Relaxed structures from a DFT study of the reaction O-H* + InMe3 → O-InMe2* + CH4 (first ligand exchange) on hydroxylated α-Al2O3(0001), with 15.3 bridging OH per nm²

They can include metastable forms and reference structures, such as a clean host or a free molecule. Learned potentials proposed many of the starting structures, and made any amorphous part.

A molecule (C3H9In), relaxed in r2SCAN+rVV10:
13
C3H9In
In -0.023 0.014 -0.007
C -2.108 -0.583 -0.006
H -2.222 -1.491 0.59
H -2.443 -0.811 -1.019
H -2.75 0.188 0.417
C 0.66 1.702 1.171
H -0.166 2.228 1.646
H 1.21 2.404 0.541
H 1.345 1.356 1.947
C 1.424 -1.104 -1.174
H 2.067 -1.678 -0.503
H 0.942 -1.797 -1.863
H 2.064 -0.428 -1.742

A slab (Al49C3H30InO84), relaxed in r2SCAN+rVV10 with the first 35 atoms held:
167
Lattice="12.5758 0 0 -6.2879 10.891 0 0 0 25" pbc="T T F"
Al 0.001 0 6
Al 8.085 1.556 6
Al 3.594 3.112 6
Al -0.897 4.668 6
Al 7.187 6.224 6
Al 2.696 7.78 6
Al -1.796 9.335 6
O 11.002 0.59 6.137
O 1.299 1.069 6.137
O 3.871 1.453 6.137
O 6.511 2.146 6.137
O 9.383 2.625 6.137
O -0.621 3.009 6.137
O 2.019 3.702 6.137
O 4.892 4.181 6.137
O 7.464 4.565 6.137
O -2.472 5.258 6.137
O 0.401 5.737 6.137
O 2.972 6.121 6.137
O 5.612 6.814 6.137
O -4.091 7.293 6.137
O -1.519 7.677 6.137
O 1.121 8.369 6.137
O 3.994 8.848 6.137
O 6.565 9.233 6.137
O -3.37 9.925 6.137
O -0.498 10.404 6.137
O 2.074 10.789 6.137
Al 5.391 1.038 7.002
Al 0.899 2.594 7.002
Al 8.984 4.149 7.002
Al 4.492 5.705 7.002
Al 0.001 7.261 7.002
Al -4.491 8.817 7.002
Al 3.594 10.373 7.002
Al 2.695 0.519 7.281
Al 10.78 2.076 7.282
Al 6.289 3.631 7.28
Al 1.797 5.186 7.281
Al -2.694 6.742 7.281
Al 5.392 8.299 7.28
Al 0.898 9.855 7.28
O 4.274 0.066 8.278
O 6.789 0.559 8.277
O 9.595 0.93 8.281
O -0.216 1.621 8.28
O 2.297 2.115 8.278
O 5.106 2.489 8.278
O 7.868 3.177 8.278
O 10.382 3.67 8.278
O 0.615 4.046 8.279
O 3.377 4.734 8.279
O 5.891 5.226 8.277
O 8.7 5.6 8.278
O -1.113 6.289 8.28
O 1.399 6.786 8.281
O 4.209 7.158 8.279
O 6.971 7.844 8.279
O -3.092 8.339 8.275
O -0.28 8.712 8.282
O 2.478 9.4 8.281
O 4.991 9.893 8.279
O -4.776 10.268 8.278
Al 8.083 1.557 9.15
Al 2.698 7.778 9.144
Al -1.798 9.333 9.148
Al 3.593 3.111 9.151
Al -0.897 4.667 9.153
Al 7.189 6.221 9.152
Al -6.286 10.889 9.153
Al 5.385 1.041 9.608
Al 0.895 2.593 9.612
Al 8.982 4.149 9.612
Al 4.494 5.703 9.61
Al -0.002 7.264 9.615
Al -4.494 8.816 9.612
Al 3.592 10.375 9.609
O 8.356 0.104 10.472
O 11.189 0.476 10.464
O 1.113 0.963 10.466
O 3.868 1.677 10.463
O 6.697 2.033 10.463
O 9.197 2.514 10.46
O -0.621 3.233 10.465
O 2.202 3.589 10.467
O 4.706 4.075 10.465
O 7.464 4.786 10.464
O -2.286 5.144 10.468
O 0.217 5.636 10.47
O 2.965 6.341 10.453
O 5.802 6.7 10.46
O 8.301 7.187 10.466
O -1.524 7.899 10.458
O 1.314 8.264 10.485
O 3.802 8.747 10.475
O 6.563 9.455 10.464
O -3.189 9.812 10.466
O -0.69 10.301 10.456
Al 2.695 0.517 11.389
Al 10.783 2.071 11.39
Al 6.292 3.627 11.39
Al 1.796 5.181 11.387
Al -2.691 6.74 11.391
Al 5.401 8.294 11.389
Al 0.875 9.86 11.38
Al 12.554 0.018 11.726
Al 8.069 1.575 11.72
Al 3.571 3.13 11.722
Al -0.921 4.684 11.728
Al 7.168 6.242 11.723
Al 2.693 7.776 11.705
Al -1.823 9.353 11.719
O 9.612 1.087 12.54
O 4.233 7.311 12.531
O -0.266 8.886 12.536
O 6.933 0.443 12.585
H 4.818 0.603 12.64
O -0.423 1.539 12.628
O 2.445 2 12.608
O 5.112 2.656 12.57
O 7.662 3.09 12.628
O -2.052 3.553 12.602
O 0.624 4.22 12.57
O 3.173 4.656 12.623
O 6.04 5.11 12.607
H 3.932 5.265 12.636
O 8.709 5.767 12.568
O -1.318 6.209 12.627
O 1.567 6.68 12.629
H -0.566 6.823 12.645
O 6.767 7.764 12.625
O -2.936 8.222 12.612
O 5.133 9.778 12.608
H 3.074 9.949 12.607
O -4.768 10.432 12.567
O -2.219 10.876 12.623
H 0.331 2.152 12.658
H 8.417 3.702 12.66
H 7.52 8.379 12.654
O 2.33 9.315 12.697
H 2.828 1.719 13.442
H 6.419 4.839 13.446
H 1.976 6.363 13.44
H 7.182 0.263 13.494
H 9.769 1.253 13.469
H 5.271 2.923 13.476
H -1.706 3.268 13.451
H 0.783 4.467 13.481
H 8.875 6.018 13.477
H 4.4 7.46 13.462
H -2.556 7.953 13.452
H -0.14 9.047 13.475
H 5.491 9.489 13.451
H -4.601 10.674 13.477
In 2.239 9.148 15.021
H 8.476 1.091 15.119
H -0.152 7.663 15.051
H 3.509 6.616 15.188
H 10.15 0.495 15.267
H 4.743 7.884 15.336
H -0.585 9.369 15.34
C 9.109 0.306 15.544
C 0.168 8.596 15.521
C 3.709 7.618 15.578
H 9.043 0.401 16.631
H 0.183 8.43 16.602
H 3.661 7.546 16.668

A slab (Al49C3H30InO84), relaxed in r2SCAN+rVV10 with the first 35 atoms held:
167
Lattice="12.5758 0 0 -6.2879 10.891 0 0 0 25" pbc="T T F"
Al 0.001 0 6
Al 8.085 1.556 6
Al 3.594 3.112 6
Al -0.897 4.668 6
Al 7.187 6.224 6
Al 2.696 7.78 6
Al -1.796 9.335 6
O 11.002 0.59 6.137
O 1.299 1.069 6.137
O 3.871 1.453 6.137
O 6.511 2.146 6.137
O 9.383 2.625 6.137
O -0.621 3.009 6.137
O 2.019 3.702 6.137
O 4.892 4.181 6.137
O 7.464 4.565 6.137
O -2.472 5.258 6.137
O 0.401 5.737 6.137
O 2.972 6.121 6.137
O 5.612 6.814 6.137
O -4.091 7.293 6.137
O -1.519 7.677 6.137
O 1.121 8.369 6.137
O 3.994 8.848 6.137
O 6.565 9.233 6.137
O -3.37 9.925 6.137
O -0.498 10.404 6.137
O 2.074 10.789 6.137
Al 5.391 1.038 7.002
Al 0.899 2.594 7.002
Al 8.984 4.149 7.002
Al 4.492 5.705 7.002
Al 0.001 7.261 7.002
Al -4.491 8.817 7.002
Al 3.594 10.373 7.002
Al 2.695 0.52 7.28
Al 10.78 2.075 7.28
Al 6.289 3.631 7.282
Al 1.797 5.187 7.28
Al -2.695 6.742 7.281
Al 5.391 8.298 7.281
Al 0.9 9.854 7.28
O 4.275 0.065 8.282
O 6.787 0.557 8.279
O 9.597 0.932 8.277
O -0.217 1.622 8.277
O 2.298 2.115 8.277
O 5.104 2.486 8.282
O 7.868 3.177 8.28
O 10.381 3.671 8.277
O 0.614 4.045 8.278
O 3.377 4.733 8.279
O 5.891 5.226 8.279
O 8.699 5.601 8.279
O -1.114 6.29 8.28
O 1.399 6.782 8.277
O 4.209 7.155 8.278
O 6.971 7.845 8.281
O -3.093 8.341 8.282
O -0.282 8.714 8.28
O 2.48 9.4 8.279
O 4.992 9.894 8.275
O -4.772 10.268 8.281
Al -1.793 9.334 9.145
Al 6.287 10.89 9.147
Al 8.086 1.554 9.15
Al 3.591 3.113 9.152
Al -0.898 4.667 9.151
Al 7.188 6.223 9.155
Al 2.698 7.776 9.151
Al 5.387 1.04 9.61
Al 0.894 2.598 9.608
Al 8.98 4.15 9.612
Al 4.491 5.704 9.613
Al 0.001 7.259 9.61
Al -4.493 8.818 9.615
Al 3.591 10.371 9.61
O 8.361 0.119 10.46
O 11.184 0.477 10.463
O 1.105 0.964 10.453
O 3.864 1.66 10.475
O 6.697 2.032 10.463
O 9.197 2.518 10.464
O -0.623 3.233 10.462
O 2.205 3.59 10.462
O 4.705 4.069 10.464
O 7.463 4.789 10.465
O -2.289 5.146 10.466
O 0.216 5.631 10.465
O 2.972 6.341 10.464
O 5.798 6.7 10.469
O 8.3 7.19 10.469
O -1.523 7.899 10.457
O 1.309 8.256 10.462
O 3.81 8.741 10.465
O 6.562 9.455 10.46
O -3.18 9.822 10.485
O -0.689 10.303 10.477
Al 2.667 0.524 11.379
Al 10.779 2.072 11.387
Al 6.292 3.627 11.391
Al 1.8 5.182 11.389
Al -2.695 6.738 11.393
Al 5.393 8.295 11.391
Al 0.911 9.851 11.385
Al 12.549 0.017 11.716
Al 8.066 1.575 11.721
Al 3.579 3.131 11.725
Al -0.921 4.686 11.721
Al 7.164 6.241 11.73
Al 2.677 7.796 11.723
Al -1.803 9.333 11.708
O 5.119 2.642 12.547
O -0.26 8.873 12.545
O 6.937 0.44 12.602
H 4.864 0.617 12.613
O 9.605 1.097 12.565
O -0.423 1.542 12.618
O 2.436 2 12.574
H 0.323 2.166 12.628
O 7.662 3.093 12.626
O -2.049 3.555 12.604
O 0.619 4.212 12.571
O 3.17 4.647 12.629
O 6.033 5.107 12.604
O 8.708 5.773 12.572
O -1.321 6.209 12.621
O 1.55 6.666 12.61
H -0.566 6.821 12.645
O 4.217 7.322 12.569
O 6.764 7.765 12.628
O -2.935 8.235 12.61
O 2.276 9.319 12.624
O 5.143 9.78 12.608
O -4.763 10.446 12.554
H 8.414 3.708 12.658
H 3.926 5.258 12.659
H 7.517 8.379 12.654
H 3.031 9.933 12.652
O -2.168 10.872 12.697
H 7.31 0.154 13.439
H -1.672 3.279 13.443
H 1.939 6.386 13.442
H 5.523 9.511 13.448
H 9.773 1.34 13.475
H 2.609 1.819 13.499
H 5.299 2.793 13.475
H 0.771 4.487 13.475
H 6.384 4.821 13.451
H 8.881 6.011 13.482
H 4.386 7.572 13.477
H -2.569 7.963 13.457
H -0.079 9.05 13.468
H -4.663 10.7 13.476
H 6.181 1.583 14.91
H 1.342 1.102 15.047
H -1.052 8.155 14.994
In -2.314 10.74 15.015
H -5.062 10.264 15.418
C 1.858 0.26 15.519
C 5.286 1.523 15.531
H 4.74 2.469 15.461
H -2.695 8.088 15.638
C -1.785 8.693 15.598
H 1.902 0.49 16.588
H 5.605 1.417 16.571
H -1.386 8.736 16.614

A slab (Al49C3H30InO84), relaxed in r2SCAN+rVV10 with the first 35 atoms held:
167
Lattice="12.5758 0 0 -6.2879 10.891 0 0 0 25" pbc="T T F"
Al 0.001 0 6
Al 8.085 1.556 6
Al 3.594 3.112 6
Al -0.897 4.668 6
Al 7.187 6.224 6
Al 2.696 7.78 6
Al -1.796 9.335 6
O 11.002 0.59 6.137
O 1.299 1.069 6.137
O 3.871 1.453 6.137
O 6.511 2.146 6.137
O 9.383 2.625 6.137
O -0.621 3.009 6.137
O 2.019 3.702 6.137
O 4.892 4.181 6.137
O 7.464 4.565 6.137
O -2.472 5.258 6.137
O 0.401 5.737 6.137
O 2.972 6.121 6.137
O 5.612 6.814 6.137
O -4.091 7.293 6.137
O -1.519 7.677 6.137
O 1.121 8.369 6.137
O 3.994 8.848 6.137
O 6.565 9.233 6.137
O -3.37 9.925 6.137
O -0.498 10.404 6.137
O 2.074 10.789 6.137
Al 5.391 1.038 7.002
Al 0.899 2.594 7.002
Al 8.984 4.149 7.002
Al 4.492 5.705 7.002
Al 0.001 7.261 7.002
Al -4.491 8.817 7.002
Al 3.594 10.373 7.002
Al 2.695 0.519 7.282
Al 10.781 2.075 7.282
Al 6.289 3.63 7.28
Al 1.797 5.186 7.281
Al -2.695 6.741 7.279
Al 5.391 8.299 7.281
Al 0.9 9.855 7.28
O 4.278 0.064 8.282
O 6.788 0.556 8.28
O 9.599 0.933 8.277
O -0.215 1.625 8.281
O 2.298 2.12 8.281
O 5.108 2.488 8.279
O 7.868 3.174 8.279
O 10.381 3.67 8.278
O 0.615 4.048 8.283
O 3.377 4.733 8.28
O 5.887 5.224 8.276
O 8.697 5.599 8.276
O -1.116 6.29 8.28
O 1.399 6.781 8.28
O 4.205 7.155 8.277
O 6.97 7.846 8.276
O -3.092 8.336 8.278
O -0.286 8.711 8.28
O 2.48 9.4 8.278
O 4.995 9.897 8.278
O -4.773 10.269 8.277
Al 3.597 3.112 9.147
Al 7.185 6.221 9.148
Al 2.696 7.779 9.149
Al -1.799 9.332 9.15
Al 0.006 0.005 9.154
Al 8.088 1.553 9.151
Al -0.902 4.667 9.151
Al 5.388 1.033 9.613
Al 0.9 2.601 9.62
Al 8.973 4.145 9.612
Al 4.491 5.703 9.61
Al -0.005 7.265 9.606
Al -4.495 8.818 9.609
Al 3.601 10.375 9.609
O 8.368 0.12 10.458
O 11.189 0.482 10.47
O 1.114 0.965 10.461
O 3.866 1.673 10.457
O 6.694 2.025 10.469
O 9.197 2.518 10.467
O -0.617 3.24 10.473
O 2.201 3.613 10.484
O 4.697 4.071 10.471
O 7.452 4.782 10.457
O -2.295 5.142 10.464
O 0.199 5.644 10.47
O 2.979 6.332 10.473
O 5.797 6.707 10.453
O 8.29 7.183 10.455
O -1.523 7.891 10.476
O 1.309 8.26 10.458
O 3.819 8.741 10.458
O 6.57 9.461 10.462
O -3.183 9.812 10.462
O -0.676 10.287 10.475
Al 2.697 0.512 11.397
Al 10.781 2.076 11.396
Al 6.29 3.62 11.398
Al 1.772 5.212 11.404
Al -2.731 6.726 11.381
Al 5.41 8.304 11.39
Al 0.922 9.848 11.368
Al 12.559 0.027 11.728
Al 8.062 1.571 11.725
Al 3.575 3.115 11.708
Al -0.925 4.692 11.723
Al 7.143 6.235 11.718
Al 2.727 7.795 11.716
Al -1.817 9.344 11.715
O 6.943 0.413 12.608
O 9.603 1.099 12.572
O -0.421 1.549 12.629
O 2.428 2.008 12.561
O 5.107 2.64 12.564
O 7.649 3.084 12.629
O -2.044 3.558 12.612
O 0.614 4.282 12.613
O 6.003 5.106 12.566
H 3.964 5.274 12.622
O 8.673 5.75 12.555
O -1.398 6.189 12.647
O 1.637 6.675 12.617
O 4.254 7.318 12.551
O 6.773 7.764 12.619
O -2.968 8.225 12.582
H 7.537 8.365 12.641
O -0.272 8.812 12.605
O 2.281 9.313 12.609
O 5.144 9.783 12.603
O -4.766 10.444 12.575
O -2.211 10.858 12.625
H 4.811 0.602 12.661
H 0.336 2.158 12.664
H 8.39 3.712 12.669
O 3.208 4.652 12.684
H -0.809 6.947 12.723
H 3.027 9.936 12.652
H 0.835 7.185 12.768
H 7.357 0.142 13.431
H -1.649 3.286 13.444
H 5.512 9.5 13.444
H 9.768 1.356 13.479
H 2.679 1.819 13.469
H 5.289 2.836 13.484
H 0.707 4.716 13.469
H 6.247 4.906 13.472
H 8.857 5.952 13.471
H 4.365 7.522 13.48
H -2.703 7.991 13.473
H -0.155 9.196 13.478
H -4.591 10.695 13.482
In 2.996 4.543 15.027
H 5.314 6.163 14.959
H 3.544 1.745 15.159
H 0.315 5.493 15.165
H 1.782 2.022 15.268
H 1.47 6.823 15.305
C 2.766 2.412 15.544
H 5.754 4.516 15.452
C 4.992 5.299 15.543
C 1.283 5.785 15.581
H 2.834 2.362 16.634
H 4.98 5.597 16.594
H 1.186 5.722 16.669

A slab (Al49C3H30InO84), relaxed in r2SCAN+rVV10 with the first 35 atoms held:
167
Lattice="12.5758 0 0 -6.2879 10.891 0 0 0 25" pbc="T T F"
Al 0.001 0 6
Al 8.085 1.556 6
Al 3.594 3.112 6
Al -0.897 4.668 6
Al 7.187 6.224 6
Al 2.696 7.78 6
Al -1.796 9.335 6
O 11.002 0.59 6.137
O 1.299 1.069 6.137
O 3.871 1.453 6.137
O 6.511 2.146 6.137
O 9.383 2.625 6.137
O -0.621 3.009 6.137
O 2.019 3.702 6.137
O 4.892 4.181 6.137
O 7.464 4.565 6.137
O -2.472 5.258 6.137
O 0.401 5.737 6.137
O 2.972 6.121 6.137
O 5.612 6.814 6.137
O -4.091 7.293 6.137
O -1.519 7.677 6.137
O 1.121 8.369 6.137
O 3.994 8.848 6.137
O 6.565 9.233 6.137
O -3.37 9.925 6.137
O -0.498 10.404 6.137
O 2.074 10.788 6.137
Al 5.39 1.038 7.002
Al 0.899 2.594 7.002
Al 8.984 4.149 7.002
Al 4.492 5.705 7.002
Al 0.001 7.261 7.002
Al -4.49 8.817 7.002
Al 3.594 10.373 7.002
Al 2.695 0.519 7.281
Al 10.78 2.075 7.282
Al 6.289 3.631 7.28
Al 1.797 5.186 7.282
Al -2.694 6.742 7.282
Al 5.392 8.299 7.28
Al 0.898 9.855 7.28
O 4.274 0.066 8.278
O 6.79 0.559 8.277
O 9.595 0.93 8.281
O -0.216 1.621 8.28
O 2.297 2.116 8.278
O 5.106 2.489 8.278
O 7.868 3.177 8.279
O 10.382 3.67 8.278
O 0.615 4.046 8.28
O 3.377 4.734 8.28
O 5.891 5.226 8.277
O 8.7 5.6 8.279
O -1.113 6.289 8.28
O 1.399 6.786 8.281
O 4.209 7.158 8.279
O 6.971 7.844 8.28
O -3.092 8.338 8.276
O -0.28 8.712 8.282
O 2.478 9.4 8.281
O 4.991 9.893 8.279
O -4.776 10.268 8.278
Al 2.698 7.778 9.144
Al -1.797 9.334 9.148
Al 8.083 1.557 9.15
Al 3.593 3.111 9.151
Al -0.897 4.667 9.154
Al 7.189 6.221 9.152
Al -6.286 10.889 9.153
Al 5.385 1.042 9.609
Al 0.896 2.593 9.613
Al 8.982 4.149 9.613
Al 4.494 5.703 9.61
Al -0.002 7.264 9.615
Al -4.494 8.816 9.612
Al 3.592 10.375 9.61
O 8.356 0.104 10.473
O 11.189 0.476 10.464
O 1.113 0.963 10.466
O 3.868 1.677 10.463
O 6.697 2.033 10.463
O 9.197 2.514 10.461
O -0.621 3.233 10.465
O 2.203 3.59 10.467
O 4.707 4.075 10.466
O 7.464 4.786 10.464
O -2.286 5.144 10.468
O 0.216 5.636 10.47
O 2.966 6.341 10.454
O 5.803 6.7 10.46
O 8.302 7.187 10.466
O -1.524 7.899 10.457
O 1.314 8.264 10.485
O 3.803 8.747 10.475
O 6.563 9.455 10.464
O -3.188 9.812 10.466
O -0.69 10.301 10.456
Al 2.695 0.517 11.389
Al 10.783 2.071 11.391
Al 6.292 3.627 11.39
Al 1.796 5.182 11.388
Al -2.691 6.74 11.391
Al 5.401 8.294 11.389
Al 0.875 9.859 11.38
Al 12.555 0.018 11.726
Al 8.07 1.576 11.721
Al 3.571 3.13 11.722
Al -0.921 4.684 11.728
Al 7.169 6.242 11.723
Al 2.693 7.776 11.705
Al -1.822 9.353 11.718
O 9.612 1.087 12.54
O 4.233 7.311 12.531
O -0.266 8.886 12.536
O 6.933 0.443 12.585
H 4.818 0.604 12.64
O -0.423 1.539 12.628
O 2.445 2 12.607
O 5.112 2.656 12.571
O 7.662 3.09 12.628
O -2.052 3.552 12.603
O 0.624 4.22 12.57
O 3.173 4.656 12.623
O 6.041 5.11 12.607
H 3.931 5.265 12.636
O 8.709 5.767 12.569
O -1.318 6.209 12.627
O 1.567 6.68 12.628
H -0.566 6.823 12.646
O 6.768 7.764 12.626
O -2.937 8.223 12.612
O 5.134 9.778 12.609
H 3.073 9.95 12.609
O -4.768 10.432 12.566
O -2.219 10.876 12.623
H 0.331 2.152 12.658
H 8.417 3.702 12.66
H 7.521 8.378 12.654
O 2.329 9.314 12.697
H 2.827 1.72 13.442
H 6.419 4.84 13.447
H 1.973 6.367 13.441
H 7.177 0.263 13.496
H 9.771 1.252 13.47
H 5.27 2.924 13.476
H -1.706 3.268 13.451
H 0.784 4.465 13.481
H 8.876 6.017 13.477
H 4.399 7.456 13.463
H -2.557 7.955 13.453
H -0.14 9.05 13.474
H 5.495 9.488 13.451
H -4.597 10.672 13.477
In 2.238 9.139 15.02
H -0.198 7.727 15.088
H 10.208 0.449 15.232
H 8.539 1.074 15.152
H 3.442 6.568 15.151
H -0.582 9.453 15.317
H 4.698 7.802 15.367
C 9.175 0.276 15.545
C 0.149 8.665 15.526
C 3.652 7.554 15.573
H 9.151 0.36 16.635
H 0.156 8.536 16.612
H 3.571 7.456 16.659

A slab (Al49C2H26InO84), relaxed in r2SCAN+rVV10 with the first 35 atoms held:
162
Lattice="12.5758 0 0 -6.2879 10.891 0 0 0 25" pbc="T T F"
Al 0.001 0 6
Al 8.085 1.556 6
Al 3.594 3.112 6
Al -0.897 4.668 6
Al 7.187 6.224 6
Al 2.696 7.78 6
Al -1.796 9.335 6
O 11.002 0.59 6.137
O 1.299 1.069 6.137
O 3.871 1.453 6.137
O 6.511 2.146 6.137
O 9.383 2.625 6.137
O -0.621 3.009 6.137
O 2.019 3.702 6.137
O 4.892 4.181 6.137
O 7.464 4.565 6.137
O -2.472 5.258 6.137
O 0.401 5.737 6.137
O 2.972 6.121 6.137
O 5.612 6.814 6.137
O -4.091 7.293 6.137
O -1.519 7.677 6.137
O 1.121 8.369 6.137
O 3.994 8.848 6.137
O 6.565 9.233 6.137
O -3.37 9.925 6.137
O -0.498 10.404 6.137
O 2.074 10.789 6.137
Al 5.391 1.038 7.002
Al 0.899 2.594 7.002
Al 8.984 4.149 7.002
Al 4.492 5.705 7.002
Al 0.001 7.261 7.002
Al -4.491 8.817 7.002
Al 3.594 10.373 7.002
Al 2.695 0.519 7.282
Al 10.78 2.074 7.28
Al 6.289 3.631 7.28
Al 1.797 5.189 7.282
Al -2.694 6.743 7.279
Al 5.389 8.299 7.281
Al 0.9 9.853 7.281
O 4.275 0.067 8.282
O 6.788 0.559 8.277
O 9.598 0.932 8.278
O -0.214 1.621 8.279
O 2.298 2.119 8.286
O 5.106 2.49 8.284
O 7.868 3.176 8.28
O 10.38 3.671 8.273
O 0.619 4.044 8.281
O 3.378 4.73 8.283
O 5.889 5.223 8.28
O 8.698 5.6 8.277
O -1.117 6.289 8.275
O 1.4 6.783 8.278
O 4.207 7.154 8.279
O 6.971 7.845 8.279
O -3.093 8.339 8.277
O -0.285 8.712 8.277
O 2.478 9.401 8.278
O 4.993 9.894 8.276
O -4.773 10.269 8.28
Al 0.001 0 9.15
Al 8.087 1.552 9.15
Al -0.9 4.666 9.141
Al 7.188 6.222 9.149
Al 3.596 3.113 9.154
Al 2.697 7.781 9.163
Al -1.795 9.333 9.151
Al 5.389 1.035 9.611
Al 0.899 2.599 9.617
Al 8.979 4.147 9.609
Al 4.489 5.707 9.608
Al -0.003 7.264 9.608
Al -4.493 8.816 9.611
Al 3.59 10.367 9.612
O -0.634 3.225 10.447
O 0.201 5.628 10.448
O 8.36 0.118 10.463
O 11.187 0.474 10.465
O 1.115 0.969 10.471
O 3.865 1.675 10.466
O 6.696 2.031 10.464
O 9.195 2.518 10.464
O 2.211 3.603 10.498
O 4.7 4.079 10.486
O 7.462 4.786 10.464
O -2.294 5.143 10.464
O 2.973 6.33 10.465
O 5.802 6.699 10.459
O 8.303 7.186 10.466
O -1.521 7.898 10.461
O 1.303 8.254 10.463
O 3.799 8.74 10.461
O 6.565 9.457 10.46
O -3.186 9.81 10.47
O -0.683 10.298 10.466
Al 2.695 0.509 11.388
Al 10.778 2.066 11.382
Al 6.299 3.625 11.38
Al 1.766 5.224 11.387
Al -2.686 6.737 11.389
Al 5.383 8.299 11.372
Al 0.906 9.845 11.385
Al 12.553 0.018 11.723
Al 8.064 1.57 11.722
Al 3.576 3.107 11.726
Al -0.926 4.674 11.703
Al 7.168 6.249 11.718
Al -1.813 9.348 11.723
Al 2.645 7.763 11.757
O 0.625 4.177 12.521
O 4.239 7.325 12.536
O 6.943 0.438 12.614
H 4.833 0.587 12.64
O 9.604 1.098 12.566
O -0.424 1.54 12.624
O 2.461 1.996 12.636
H 0.323 2.162 12.637
O 5.13 2.638 12.553
O 7.663 3.097 12.626
O -2.045 3.55 12.605
H 8.419 3.708 12.65
O 6.036 5.112 12.607
H 4.082 5.193 12.594
O 8.706 5.766 12.57
O -1.303 6.194 12.621
O 1.592 6.612 12.64
H -0.525 6.781 12.64
O 6.764 7.767 12.622
O -2.931 8.213 12.615
H 7.515 8.382 12.649
O -0.27 8.876 12.564
O 2.273 9.311 12.635
O 5.138 9.779 12.605
H 3.039 9.909 12.648
O -4.767 10.434 12.568
O -2.216 10.872 12.627
O 3.275 4.647 12.718
H 7.355 0.14 13.428
H 2.878 1.676 13.44
H -1.659 3.271 13.439
H 6.429 4.821 13.434
H 4.436 7.568 13.44
H -2.523 7.925 13.435
H 5.519 9.487 13.437
H 9.774 1.361 13.47
H 5.341 2.822 13.467
H 0.663 4.365 13.462
H 8.865 6.036 13.474
H -0.098 9.126 13.471
H -4.609 10.687 13.477
In 2.366 5.866 14.411
H 1.07 3.526 15.251
H -0.072 4.886 15.34
H 4.873 6.666 15.253
H 3.752 8.044 15.357
C 0.967 4.583 15.506
C 3.861 6.97 15.533
H 1.18 4.691 16.571
H 3.733 6.79 16.6
